Relaxed structures from a DFT study of interstitial Rh in SiC (P63mc)

They can include metastable forms and reference structures, such as a clean host or a free molecule. Learned potentials proposed many of the starting structures, and made any amorphous part.

A periodic cell (C200RhSi200, charge +1, net moment 2 μB), relaxed in HSE06:
401
Lattice="15.3638 0 0 -7.6819 13.3055 0 0 0 20.1123" pbc="T T T"
C 9.218 5.205 1.832
C -2.971 10.704 1.832
C 6.043 10.704 1.832
C 3.08 0.007 1.886
C 6.159 0.012 1.877
C 9.218 0 1.879
C 12.278 0.012 1.877
C 15.357 0.007 1.886
C 7.678 2.644 1.877
C 10.758 2.644 1.877
C -1.537 2.661 1.884
C 1.536 2.662 1.885
C 4.61 2.661 1.884
C 0.001 5.322 1.885
C 3.072 5.322 1.885
C 6.143 5.313 1.886
C 12.294 5.313 1.886
C -4.57 7.961 1.861
C -1.527 7.986 1.886
C 1.536 7.985 1.884
C 4.6 7.986 1.886
C 7.642 7.961 1.861
C -6.146 10.691 1.861
C 0.017 10.651 1.877
C 3.056 10.651 1.877
Si 9.218 6.887 2.43
Si -4.428 9.863 2.43
Si 7.5 9.863 2.43
Si -0.001 1.782 2.515
Si 3.074 1.782 2.515
Si 6.146 1.774 2.512
Si 9.218 1.767 2.512
Si 12.29 1.774 2.512
Si -1.531 4.431 2.515
Si 1.536 4.436 2.515
Si 4.603 4.431 2.515
Si 7.66 4.396 2.513
Si 10.776 4.396 2.513
Si -3.05 7.083 2.519
Si 0.007 7.094 2.515
Si 3.066 7.094 2.515
Si 6.123 7.083 2.519
Si -1.491 9.759 2.513
Si 1.536 9.759 2.512
Si 4.564 9.759 2.513
Si -6.146 12.445 2.519
Si 0.006 12.422 2.512
Si 3.066 12.422 2.512
Si -3.049 12.457 2.513
Si 6.122 12.457 2.513
Rh 9.218 8.871 3.302
C -0.001 1.778 4.406
C 3.074 1.778 4.406
C 6.145 1.774 4.405
C 9.218 1.772 4.405
C 12.291 1.774 4.405
C -1.534 4.433 4.406
C 1.536 4.436 4.406
C 4.606 4.433 4.406
C 7.678 4.422 4.404
C 10.758 4.422 4.404
C -3.055 7.087 4.41
C 0.004 7.095 4.406
C 3.069 7.095 4.406
C 6.128 7.087 4.41
C -1.523 9.761 4.404
C 1.536 9.758 4.405
C 4.596 9.761 4.404
C -6.146 12.439 4.41
C -3.063 12.428 4.404
C 0.002 12.42 4.405
C 3.07 12.42 4.405
C 6.136 12.428 4.404
C 9.218 7.024 4.46
C -4.547 9.794 4.46
C 7.619 9.794 4.46
Si 3.081 0.011 5.032
Si 6.154 0.006 5.032
Si 9.218 0 5.03
Si 12.283 0.006 5.032
Si 15.355 0.011 5.032
Si -1.537 2.661 5.03
Si 1.536 2.664 5.03
Si 4.609 2.661 5.03
Si 7.681 2.651 5.032
Si 10.756 2.651 5.032
Si 0.002 5.321 5.03
Si 3.071 5.321 5.03
Si 6.14 5.31 5.032
Si 12.296 5.31 5.032
Si -1.523 7.986 5.032
Si 1.536 7.984 5.03
Si 4.595 7.986 5.032
Si 0.009 10.649 5.032
Si 3.063 10.649 5.032
Si 9.218 5.276 5.051
Si -4.553 7.951 5.091
Si 7.626 7.951 5.091
Si -6.146 10.709 5.091
Si -3.033 10.668 5.051
Si 6.105 10.668 5.051
C 3.075 0.001 6.916
C 6.148 0.002 6.917
C 9.218 0 6.915
C 12.289 0.002 6.917
C 15.361 0.001 6.916
C -1.537 2.661 6.915
C 1.536 2.661 6.914
C 4.609 2.661 6.915
C 7.682 2.659 6.917
C 10.755 2.659 6.917
C 0 5.323 6.914
C 3.073 5.323 6.914
C 6.146 5.32 6.916
C 9.218 5.309 6.929
C 12.291 5.32 6.916
C -4.604 7.98 6.947
C -1.534 7.985 6.916
C 1.536 7.984 6.915
C 4.607 7.985 6.916
C 7.676 7.98 6.947
C 0.002 10.646 6.917
C 3.07 10.646 6.917
C -6.146 10.651 6.947
C -3.061 10.651 6.929
C 6.134 10.651 6.929
Si 1.536 0.889 7.546
Si 4.612 0.889 7.547
Si 7.683 0.887 7.548
Si 10.753 0.887 7.548
Si 13.825 0.889 7.547
Si 0 3.549 7.545
Si 3.073 3.549 7.545
Si 6.145 3.545 7.547
Si 12.291 3.545 7.547
Si -1.535 6.209 7.546
Si 1.536 6.21 7.545
Si 4.608 6.209 7.546
Si 0.003 8.872 7.547
Si 3.07 8.872 7.547
Si 1.536 11.533 7.548
Si 9.218 3.538 7.555
Si 7.681 6.197 7.56
Si 10.756 6.197 7.56
Si -3.061 8.876 7.56
Si 6.134 8.876 7.56
Si 9.218 8.871 7.562
Si -4.599 11.539 7.56
Si -1.527 11.537 7.555
Si 4.6 11.537 7.555
Si 7.671 11.539 7.56
C 1.536 0.887 9.436
C 4.61 0.888 9.437
C 7.682 0.887 9.437
C 10.754 0.887 9.437
C 13.827 0.888 9.437
C 0 3.548 9.435
C 3.073 3.548 9.435
C 6.146 3.548 9.437
C 9.218 3.545 9.442
C 12.291 3.548 9.437
C -1.537 6.21 9.436
C 1.536 6.21 9.435
C 4.609 6.21 9.436
C 7.682 6.206 9.444
C 10.755 6.206 9.444
C -3.07 8.872 9.444
C 0.001 8.871 9.437
C 3.072 8.871 9.437
C 6.143 8.872 9.444
C 9.218 8.871 9.444
C -4.606 11.533 9.444
C -1.533 11.534 9.442
C 1.536 11.532 9.437
C 4.606 11.534 9.442
C 7.679 11.533 9.444
Si -0.001 0.003 10.061
Si 3.073 0.003 10.061
Si 6.146 0.002 10.06
Si 9.218 0 10.058
Si 12.29 0.002 10.06
Si -1.536 2.662 10.058
Si 1.536 2.662 10.057
Si 4.608 2.662 10.058
Si 7.681 2.66 10.06
Si 10.755 2.66 10.06
Si -3.071 5.321 10.061
Si 0.001 5.322 10.057
Si 3.072 5.322 10.057
Si 6.143 5.321 10.061
Si 9.218 5.318 10.064
Si -4.607 7.983 10.063
Si -1.534 7.983 10.061
Si 1.536 7.983 10.058
Si 4.606 7.983 10.061
Si 7.68 7.983 10.063
Si -6.146 10.647 10.063
Si -3.069 10.647 10.064
Si 0.002 10.645 10.06
Si 3.071 10.645 10.06
Si 6.142 10.647 10.064
C 0 0.002 11.944
C 3.073 0.002 11.944
C 6.145 0.001 11.943
C 9.218 0 11.942
C 12.291 0.001 11.943
C -1.536 2.662 11.942
C 1.536 2.662 11.942
C 4.608 2.662 11.942
C 7.681 2.661 11.943
C 10.755 2.661 11.943
C -3.072 5.322 11.944
C 0 5.322 11.942
C 3.072 5.322 11.942
C 6.144 5.322 11.944
C 9.218 5.322 11.946
C -4.609 7.983 11.945
C -1.535 7.983 11.944
C 1.536 7.983 11.942
C 4.608 7.983 11.944
C 7.681 7.983 11.945
C -6.146 10.645 11.945
C -3.072 10.645 11.946
C 0 10.644 11.943
C 3.072 10.644 11.943
C 6.145 10.645 11.946
Si 0 1.776 12.571
Si 3.072 1.776 12.571
Si 6.144 1.775 12.57
Si 9.218 1.774 12.57
Si 12.292 1.775 12.57
Si -1.535 4.435 12.571
Si 1.536 4.436 12.571
Si 4.608 4.435 12.571
Si 7.681 4.435 12.571
Si 10.756 4.435 12.571
Si -3.072 7.096 12.572
Si 0.001 7.096 12.571
Si 3.072 7.096 12.571
Si 6.144 7.096 12.572
Si 9.218 7.096 12.572
Si -4.609 9.758 12.572
Si -1.535 9.757 12.571
Si 1.536 9.756 12.57
Si 4.608 9.757 12.571
Si 7.681 9.758 12.572
Si -6.146 12.42 12.572
Si -3.073 12.42 12.571
Si 0 12.419 12.57
Si 3.073 12.419 12.57
Si 6.145 12.42 12.571
C 0 1.775 14.462
C 3.072 1.775 14.462
C 6.144 1.775 14.459
C 9.218 1.775 14.46
C 12.293 1.775 14.459
C -1.535 4.435 14.462
C 1.536 4.436 14.463
C 4.608 4.435 14.462
C 7.681 4.436 14.461
C 10.755 4.436 14.461
C -3.072 7.096 14.463
C 0 7.096 14.462
C 3.072 7.096 14.462
C 6.145 7.096 14.463
C 9.218 7.097 14.463
C -4.609 9.758 14.463
C -1.536 9.757 14.461
C 1.536 9.756 14.459
C 4.609 9.757 14.461
C 7.682 9.758 14.463
C -6.146 12.419 14.463
C -3.073 12.42 14.461
C 0 12.419 14.46
C 3.073 12.419 14.46
C 6.146 12.42 14.461
Si 0 0.002 15.08
Si 3.073 0.002 15.08
Si 6.145 0.002 15.077
Si 9.218 0 15.078
Si 12.291 0.002 15.077
Si -1.536 2.662 15.081
Si 1.536 2.662 15.083
Si 4.608 2.662 15.081
Si 7.68 2.661 15.077
Si 10.756 2.661 15.077
Si -3.072 5.322 15.08
Si 0 5.322 15.083
Si 3.072 5.322 15.083
Si 6.144 5.322 15.08
Si 9.218 5.321 15.078
Si -4.609 7.983 15.08
Si -1.535 7.983 15.08
Si 1.536 7.983 15.081
Si 4.608 7.983 15.08
Si 7.681 7.983 15.08
Si -6.146 10.645 15.08
Si -3.072 10.645 15.078
Si 0.001 10.644 15.077
Si 3.071 10.644 15.077
Si 6.144 10.645 15.078
C 0 0.002 16.967
C 3.073 0.002 16.967
C 6.146 0.003 16.961
C 9.218 0 16.963
C 12.291 0.003 16.961
C -1.536 2.662 16.968
C 1.536 2.662 16.97
C 4.608 2.662 16.968
C 7.679 2.66 16.961
C 10.757 2.66 16.961
C -3.071 5.322 16.967
C 0 5.322 16.97
C 3.072 5.322 16.97
C 6.144 5.322 16.967
C 9.218 5.32 16.965
C -4.609 7.983 16.968
C -1.535 7.983 16.967
C 1.536 7.983 16.968
C 4.607 7.983 16.967
C 7.681 7.983 16.968
C -6.146 10.645 16.968
C -3.07 10.646 16.965
C 0.003 10.643 16.961
C 3.07 10.643 16.961
C 6.143 10.646 16.965
Si 1.536 0.888 17.595
Si 4.61 0.888 17.593
Si 7.682 0.887 17.588
Si 10.754 0.887 17.588
Si 13.827 0.888 17.593
Si 0 3.549 17.596
Si 3.072 3.549 17.596
Si 6.145 3.547 17.593
Si 9.218 3.539 17.58
Si 12.291 3.547 17.593
Si -1.536 6.209 17.595
Si 1.536 6.209 17.596
Si 4.608 6.209 17.595
Si 7.68 6.206 17.587
Si 10.756 6.206 17.587
Si -3.069 8.871 17.587
Si 0.001 8.871 17.593
Si 3.071 8.871 17.593
Si 6.142 8.871 17.587
Si 9.218 8.871 17.59
Si -4.607 11.535 17.587
Si -1.529 11.536 17.58
Si 1.536 11.532 17.588
Si 4.601 11.536 17.58
Si 7.68 11.535 17.587
C 1.536 0.887 19.49
C 4.611 0.888 19.487
C 7.684 0.886 19.481
C 10.753 0.886 19.481
C 13.826 0.888 19.487
C 0 3.548 19.49
C 3.073 3.548 19.49
C 6.146 3.547 19.487
C 9.218 3.529 19.467
C 12.291 3.547 19.487
C -1.537 6.21 19.49
C 1.536 6.21 19.49
C 4.609 6.21 19.49
C 7.682 6.203 19.482
C 10.754 6.203 19.482
C -3.067 8.875 19.482
C 0.001 8.872 19.487
C 3.071 8.872 19.487
C 6.14 8.875 19.482
C 9.218 8.871 19.488
C -4.603 11.535 19.482
C -1.519 11.542 19.467
C 1.536 11.534 19.481
C 4.592 11.542 19.467
C 7.676 11.535 19.482
Si -0.002 0.004 20.107
Si 3.075 0.004 20.107
Si 6.151 0.005 20.101
Si 9.218 0 20.103
Si 12.286 0.005 20.101
Si -1.536 2.662 20.108
Si 1.536 2.662 20.11
Si 4.609 2.662 20.108
Si 7.68 2.655 20.101
Si 10.756 2.655 20.101
Si -3.071 5.319 20.107
Si 0.001 5.322 20.11
Si 3.072 5.322 20.11
Si 6.143 5.319 20.107
Si 9.218 5.293 20.061
Si -4.605 7.981 20.088
Si -1.532 7.984 20.107
Si 1.536 7.983 20.108
Si 4.605 7.984 20.107
Si 7.677 7.981 20.088
Si 0.007 10.647 20.101
Si 3.066 10.647 20.101
Si -6.146 10.65 20.088
Si -3.047 10.66 20.061
Si 6.12 10.66 20.061

A periodic cell (C200RhSi200, net moment 1 μB), relaxed in HSE06:
401
Lattice="15.3638 0 0 -7.6819 13.3055 0 0 0 20.1123" pbc="T T T"
Si 6.159 0 0.003
Si -0.008 5.335 0
Si 3.077 5.336 0.001
Si -1.537 7.983 0
Si 1.536 7.986 0
Si 4.608 7.985 -0.001
Si 7.681 7.989 0.001
Si -3.063 10.635 0.005
Si 0.002 10.644 0.002
Si 3.07 10.646 0.001
Si 6.134 10.638 0.003
Si -6.146 10.659 0.005
Rh 1.429 0.651 1.448
C 14.939 0.113 1.792
C 9.209 0.003 1.884
C 12.214 0.003 1.884
C 4.637 2.681 1.882
C 7.684 2.665 1.884
C 10.738 2.669 1.882
C 13.767 2.718 1.875
C 1.542 2.787 1.884
C -0.008 5.341 1.888
C 3.082 5.344 1.888
C 6.15 5.329 1.885
C 9.214 5.324 1.884
C 12.278 5.336 1.883
C -1.531 7.977 1.887
C 1.539 7.985 1.888
C 4.609 7.982 1.886
C 7.681 7.982 1.889
C 10.764 7.962 1.885
C -3.045 10.614 1.895
C 0.009 10.64 1.89
C 3.07 10.641 1.889
C 6.135 10.624 1.892
C 9.245 10.572 1.899
C -4.382 13.272 1.909
C -1.489 13.3 1.89
Si 6.161 1.769 2.517
Si 9.213 1.776 2.513
Si 12.263 1.778 2.512
Si 7.681 4.437 2.514
Si 10.749 4.44 2.513
Si -1.554 4.468 2.514
Si 1.54 4.481 2.525
Si 4.615 4.451 2.515
Si -3.069 7.092 2.516
Si 0.002 7.102 2.517
Si 3.078 7.105 2.517
Si 6.147 7.097 2.515
Si 9.218 7.093 2.516
Si -4.575 9.71 2.525
Si -1.517 9.739 2.519
Si 4.603 9.745 2.518
Si 7.678 9.747 2.531
Si 1.54 9.753 2.517
Si -2.976 12.378 2.544
Si 0.02 12.414 2.519
Si 3.038 12.416 2.517
Si 6.031 12.386 2.534
Si 3.149 1.814 2.577
Si -0.113 1.867 2.584
Si -5.892 12.228 2.653
C -0.013 1.78 4.438
C 3.082 1.774 4.439
C 6.149 1.769 4.412
C 9.218 1.772 4.407
C 12.288 1.771 4.408
C -1.537 4.436 4.41
C 1.538 4.448 4.415
C 4.611 4.434 4.41
C 7.682 4.433 4.407
C 10.755 4.434 4.407
C -3.068 7.091 4.41
C 0.003 7.096 4.41
C 3.075 7.097 4.41
C 6.147 7.094 4.409
C 9.221 7.093 4.409
C -4.596 9.744 4.419
C -1.526 9.748 4.412
C 1.54 9.753 4.409
C 4.608 9.751 4.411
C 7.685 9.752 4.422
C -3.039 12.401 4.431
C 0.011 12.413 4.412
C 3.069 12.414 4.41
C 6.129 12.402 4.419
C -6.116 12.376 4.472
Si 1.536 2.67 5.032
Si 4.621 2.664 5.045
Si 7.684 2.66 5.03
Si 10.753 2.66 5.029
Si 13.814 2.666 5.048
Si 0 5.325 5.033
Si 3.075 5.325 5.034
Si 6.147 5.321 5.03
Si 9.219 5.319 5.029
Si 12.291 5.32 5.031
Si -4.603 7.971 5.036
Si -1.531 7.978 5.033
Si 1.539 7.981 5.031
Si 4.61 7.98 5.032
Si 7.683 7.976 5.034
Si -3.057 10.631 5.044
Si 0.007 10.64 5.033
Si 3.073 10.641 5.031
Si 6.142 10.634 5.04
Si -1.518 13.301 5.043
Si 1.539 13.304 5.034
Si 4.602 13.302 5.035
Si 7.679 13.291 5.012
Si 9.229 10.607 5.072
Si -4.577 13.296 5.051
C 6.154 -0.001 6.925
C 9.221 -0.001 6.919
C 1.538 2.66 6.917
C 4.615 2.661 6.925
C 7.684 2.66 6.917
C 10.754 2.66 6.916
C 13.823 2.661 6.925
C 0 5.321 6.918
C 3.076 5.321 6.919
C 6.147 5.32 6.916
C 9.219 5.319 6.916
C 12.291 5.319 6.917
C -1.534 7.979 6.919
C 1.538 7.981 6.917
C 4.611 7.98 6.918
C 7.684 7.978 6.92
C 10.757 7.976 6.921
C -3.068 10.637 6.926
C 0.003 10.641 6.918
C 3.074 10.642 6.917
C 6.147 10.638 6.922
C 9.223 10.627 6.942
C -7.679 13.298 6.906
C -4.598 13.301 6.929
C 4.608 13.304 6.919
Si 1.538 0.883 7.54
Si 7.687 0.887 7.549
Si 10.755 0.887 7.546
Si 13.83 0.882 7.542
Si 0 3.547 7.546
Si 3.075 3.547 7.546
Si 6.15 3.548 7.549
Si 9.219 3.546 7.545
Si 12.288 3.547 7.549
Si -1.536 6.206 7.546
Si 1.538 6.207 7.545
Si 4.611 6.207 7.546
Si 7.683 6.205 7.546
Si 10.756 6.204 7.547
Si 0.002 8.867 7.546
Si 3.074 8.868 7.545
Si 6.147 8.865 7.548
Si -1.531 11.528 7.549
Si 1.539 11.53 7.546
Si 4.61 11.528 7.546
Si 7.683 11.526 7.548
Si 4.618 0.886 7.553
Si -3.07 8.863 7.55
Si 9.22 8.857 7.558
Si -4.603 11.524 7.554
C 1.537 0.885 9.432
C 4.612 0.887 9.44
C 7.684 0.888 9.438
C 10.755 0.887 9.436
C 13.829 0.885 9.432
C 0 3.547 9.435
C 3.074 3.547 9.436
C 6.148 3.548 9.438
C 9.219 3.547 9.436
C 12.289 3.547 9.438
C -1.537 6.208 9.436
C 1.537 6.208 9.435
C 4.611 6.208 9.436
C 7.682 6.207 9.437
C 10.754 6.206 9.437
C -3.072 8.866 9.44
C 0.001 8.869 9.436
C 3.074 8.869 9.436
C 6.147 8.867 9.438
C 9.219 8.863 9.444
C -4.607 11.528 9.441
C -1.534 11.53 9.439
C 1.537 11.531 9.436
C 4.609 11.53 9.435
C 7.683 11.529 9.437
Si 3.074 -0.001 10.056
Si 6.148 -0.001 10.058
Si 9.219 -0.001 10.057
Si 12.291 -0.001 10.054
Si -1.537 2.66 10.053
Si 1.537 2.66 10.053
Si 4.611 2.661 10.057
Si 7.683 2.661 10.058
Si 10.754 2.661 10.057
Si -3.073 5.321 10.058
Si 0 5.322 10.054
Si 3.074 5.322 10.055
Si 6.146 5.321 10.058
Si 9.218 5.32 10.058
Si -4.608 7.979 10.061
Si -1.536 7.981 10.058
Si 1.537 7.982 10.056
Si 4.61 7.981 10.057
Si 7.682 7.979 10.061
Si -6.145 10.641 10.058
Si -3.071 10.641 10.059
Si 0.002 10.643 10.057
Si 3.073 10.643 10.056
Si 6.146 10.642 10.056
Si -7.681 13.304 10.054
C -0.001 -0.001 11.937
C 3.073 0 11.939
C 6.147 0 11.941
C 9.217 0 11.941
C 12.289 0 11.937
C -1.538 2.662 11.937
C 1.536 2.662 11.937
C 4.61 2.662 11.941
C 7.682 2.662 11.942
C 10.753 2.662 11.941
C -3.074 5.323 11.941
C -0.001 5.324 11.938
C 3.073 5.323 11.939
C 6.145 5.323 11.943
C 9.217 5.322 11.943
C -4.609 7.982 11.945
C -1.537 7.983 11.942
C 1.536 7.983 11.941
C 4.609 7.983 11.942
C 7.681 7.982 11.944
C -3.072 10.643 11.942
C 0 10.644 11.942
C 3.072 10.643 11.94
C 6.144 10.643 11.939
C 9.218 10.643 11.941
Si -0.001 1.775 12.563
Si 3.073 1.775 12.565
Si 6.146 1.774 12.569
Si 9.217 1.774 12.57
Si 12.289 1.774 12.565
Si -1.537 4.437 12.565
Si 1.536 4.438 12.563
Si 4.609 4.437 12.569
Si 7.681 4.436 12.571
Si 10.754 4.436 12.57
Si -3.073 7.097 12.571
Si 0 7.097 12.569
Si 3.072 7.097 12.569
Si 6.144 7.096 12.572
Si 9.217 7.096 12.572
Si -4.609 9.757 12.57
Si -1.536 9.757 12.57
Si 1.536 9.757 12.57
Si 4.607 9.757 12.568
Si 7.68 9.757 12.569
Si -6.146 12.418 12.565
Si -3.072 12.417 12.566
Si 0 12.418 12.569
Si 3.071 12.417 12.566
Si 6.143 12.417 12.563
C -0.003 1.777 14.451
C 3.072 1.776 14.454
C 6.145 1.775 14.458
C 9.216 1.775 14.46
C 12.287 1.775 14.454
C -1.538 4.441 14.453
C 1.535 4.442 14.451
C 4.608 4.438 14.458
C 7.68 4.437 14.462
C 10.753 4.437 14.46
C -3.074 7.099 14.462
C -0.001 7.1 14.459
C 3.071 7.099 14.459
C 6.144 7.098 14.463
C 9.217 7.098 14.463
C -4.61 9.758 14.46
C -1.536 9.758 14.46
C 1.535 9.758 14.461
C 4.605 9.757 14.458
C 7.679 9.758 14.459
C -6.148 12.419 14.454
C -3.071 12.417 14.453
C -0.001 12.418 14.459
C 3.067 12.417 14.455
C 6.139 12.417 14.45
Si 3.075 -0.001 15.068
Si 6.146 0 15.077
Si 9.215 0 15.08
Si 12.283 -0.001 15.07
Si 15.356 -0.001 15.066
Si -1.54 2.668 15.066
Si 1.534 2.669 15.065
Si 4.608 2.664 15.074
Si 7.68 2.662 15.081
Si 10.752 2.663 15.079
Si -3.075 5.325 15.08
Si -0.002 5.327 15.076
Si 3.071 5.326 15.077
Si 6.144 5.324 15.082
Si 9.216 5.324 15.083
Si -4.611 7.986 15.083
Si -1.537 7.985 15.082
Si 1.535 7.985 15.082
Si 4.607 7.985 15.082
Si 7.68 7.985 15.083
Si -6.147 10.645 15.075
Si -3.072 10.645 15.078
Si -0.001 10.645 15.083
Si 3.07 10.645 15.081
Si 6.14 10.645 15.076
C 12.276 -0.001 16.95
C 15.349 0 16.945
C -1.545 2.674 16.945
C 1.533 2.675 16.942
C -4.605 13.303 16.948
C 6.146 0 16.962
C 9.213 0.001 16.965
C 4.609 2.666 16.957
C 7.679 2.663 16.966
C 10.749 2.664 16.964
C -3.077 5.328 16.965
C -0.003 5.329 16.961
C 3.071 5.329 16.962
C 6.144 5.326 16.968
C 9.215 5.326 16.968
C -4.612 7.987 16.969
C -1.538 7.986 16.968
C 1.534 7.986 16.969
C 4.606 7.986 16.968
C 7.68 7.987 16.97
C -3.072 10.644 16.964
C -0.002 10.646 16.969
C 3.069 10.646 16.968
C 6.138 10.644 16.959
C 9.216 10.645 16.959
Si 1.533 0.894 17.542
Si 4.613 0.893 17.579
Si 7.679 0.889 17.594
Si 10.746 0.89 17.591
Si 13.804 0.902 17.556
Si -0.008 3.555 17.578
Si 3.074 3.554 17.581
Si 6.144 3.552 17.595
Si 9.214 3.552 17.595
Si 12.284 3.555 17.589
Si -1.539 6.213 17.595
Si 1.534 6.212 17.595
Si 4.607 6.213 17.596
Si 7.68 6.213 17.597
Si 10.751 6.213 17.595
Si -3.074 8.872 17.597
Si -0.002 8.872 17.598
Si 3.07 8.873 17.598
Si 6.142 8.872 17.597
Si 9.216 8.874 17.599
Si -4.61 11.528 17.582
Si -1.538 11.533 17.596
Si 1.534 11.534 17.597
Si 4.605 11.535 17.593
Si 7.676 11.526 17.576
C 1.537 0.928 19.371
C 13.766 0.917 19.429
C 4.635 0.899 19.469
C 7.682 0.891 19.486
C 10.737 0.893 19.481
C -0.021 3.569 19.47
C 3.09 3.57 19.472
C 6.146 3.554 19.487
C 9.212 3.554 19.486
C 12.278 3.559 19.481
C -1.542 6.215 19.487
C 1.534 6.213 19.489
C 4.61 6.216 19.488
C 7.68 6.215 19.489
C 10.749 6.214 19.486
C -3.071 8.868 19.49
C -0.001 8.872 19.491
C 3.071 8.873 19.491
C 6.141 8.87 19.489
C 9.217 8.88 19.493
C -4.6 11.511 19.475
C -1.535 11.532 19.492
C 1.534 11.534 19.49
C 4.604 11.536 19.489
C 7.666 11.507 19.467
Si -4.543 13.273 20.048
Si 7.571 13.277 20
Si 9.212 0.003 20.11
Si 12.263 0.007 20.107
Si 1.535 2.73 20.055
Si 4.61 2.668 20.106
Si 7.68 2.665 20.109
Si 10.746 2.667 20.106
Si 13.812 2.674 20.098
Si 6.145 5.328 20.11
Si 9.214 5.327 20.11
Si 12.284 5.33 20.108
Si -4.611 7.985 20.11
